Relaxed point defects in Zr3Ge (P42/n)

Each is one defect in a periodic cell, named by the atoms that it adds and removes. Nearby atoms may have rearranged, and its site needn't be the most stable one. Unless it was free, the lattice is the bulk crystal's, which may come from another functional.

One Zr vacancy (Ge16Zr47, net moment 0.2 μB), relaxed in r2SCAN:
63
Lattice="0 0 10.9503 11.1084 0 0 0 11.1084 0" pbc="T T T"
Zr 1.248 2.442 0.15
Zr 4.316 3.095 0.148
Ge 8.771 6.056 0.198
Ge 7.911 10.577 0.196
Zr 3.745 7.193 1.13
Zr 1.896 9.606 1.227
Zr 5.199 10.341 1.334
Zr 10.34 0.383 1.411
Zr 6.326 5.178 1.405
Zr 7.143 1.861 1.539
Zr 9.483 3.661 1.546
Zr 2.441 4.384 2.543
Ge 6.092 7.862 2.535
Zr 3.071 1.237 2.587
Ge 10.615 8.811 2.555
Ge 0.502 2.349 2.924
Ge 5.017 3.257 2.929
Zr 8.712 6.774 2.871
Zr 8.041 9.874 2.893
Zr 1.526 7.411 3.883
Zr 3.931 9.236 3.905
Zr 4.741 5.945 4.037
Zr 5.934 0.791 4.144
Zr 0.797 10.727 4.066
Zr 10.657 4.681 4.235
Zr 9.236 1.61 4.281
Zr 7.391 3.966 4.29
Ge 2.289 5.058 5.249
Ge 3.248 0.502 5.273
Zr 6.766 8.029 5.312
Zr 9.889 8.634 5.324
Zr 1.22 2.471 5.636
Zr 4.309 3.09 5.621
Ge 8.758 6.073 5.682
Ge 7.87 10.603 5.673
Zr 3.674 7.133 6.662
Zr 1.864 9.494 6.651
Zr 0.368 6.322 6.805
Zr 5.177 10.338 6.806
Zr 10.321 0.385 6.897
Zr 6.305 5.18 6.888
Zr 7.135 1.859 7.02
Zr 9.518 3.705 7.017
Ge 6.064 7.865 8.006
Ge 10.608 8.789 8.025
Zr 3.072 1.227 8.056
Zr 2.456 4.332 8.063
Ge 0.494 2.328 8.423
Ge 5.041 3.233 8.407
Zr 8.638 6.769 8.38
Zr 8.048 9.868 8.37
Zr 1.653 7.419 9.338
Zr 3.964 9.232 9.405
Zr 4.775 5.936 9.544
Zr 5.949 0.768 9.623
Zr 0.787 10.713 9.555
Zr 10.741 4.786 9.725
Zr 9.245 1.593 9.762
Zr 7.418 3.945 9.756
Ge 3.273 0.509 10.744
Ge 2.294 5.067 10.759
Zr 6.79 8.038 10.793
Zr 9.957 8.565 10.848
